Relaxed crystal structures

TlTbP2Se6 (P21), relaxed in HSE06+D3:
{"group": "P2_1", "cell": {"a": 6.661, "b": 7.423, "c": 9.982, "beta": 90.73}, "sites": [["Tl", "2a", 0.1838, 0, 0.4913], ["Tb", "2a", 0.2871, 0.7814, 0.9984], ["P", "2a", 0.1882, 0.2862, 0.8212], ["P", "2a", 0.313, 0.5076, 0.6994], ["Se", "2a", 0.0934, 0.6906, 0.2616], ["Se", "2a", 0.0956, 0.7189, 0.7301], ["Se", "2a", 0.1326, 0.4112, 0.0178], ["Se", "2a", 0.3519, 0.4117, 0.5008], ["Se", "2a", 0.4289, 0.0846, 0.8238], ["Se", "2a", 0.4232, 0.0917, 0.1777]]}

IrPSe (P213), relaxed in HSE06+D3:
{"group": "P2_13", "cell": {"a": 5.736}, "sites": [["Ir", "4a", 0.9876, 0.9876, 0.9876], ["P", "4a", 0.385, 0.385, 0.385], ["Se", "4a", 0.6149, 0.6149, 0.6149]]}

TlPt2Se3 (P-3m1), relaxed in HSE06+D3:
{"group": "P-3m1", "cell": {"a": 7.392, "c": 5.392}, "sites": [["Tl", "2d", "1/3", "2/3", 0.3563], ["Pt", "1a", 0, 0, 0], ["Pt", "3e", 0.5, 0, 0], ["Se", "6i", 0.8313, 0.1687, 0.2321]]}

OsSe2 (Pa-3), relaxed in HSE06+D3:
{"group": "Pa-3", "cell": {"a": 5.877}, "sites": [["Os", "4a", 0, 0, 0], ["Se", "8c", 0.3806, 0.3806, 0.3806]]}

OsSe2 (Pnnm), relaxed in HSE06+D3:
{"group": "Pnnm", "cell": {"a": 4.762, "b": 5.89, "c": 3.763}, "sites": [["Os", "2a", 0, 0, 0], ["Se", "4g", 0.2102, 0.375, 0]]}

IrPSe (Pca21), relaxed in HSE06+D3:
{"group": "Pca2_1", "cell": {"a": 5.734, "b": 5.768, "c": 5.718}, "sites": [["Ir", "4a", 0.9869, 0.2657, 0.006], ["P", "4a", 0.3834, 0.6265, 0.3841], ["Se", "4a", 0.613, 0.8593, 0.6124]]}
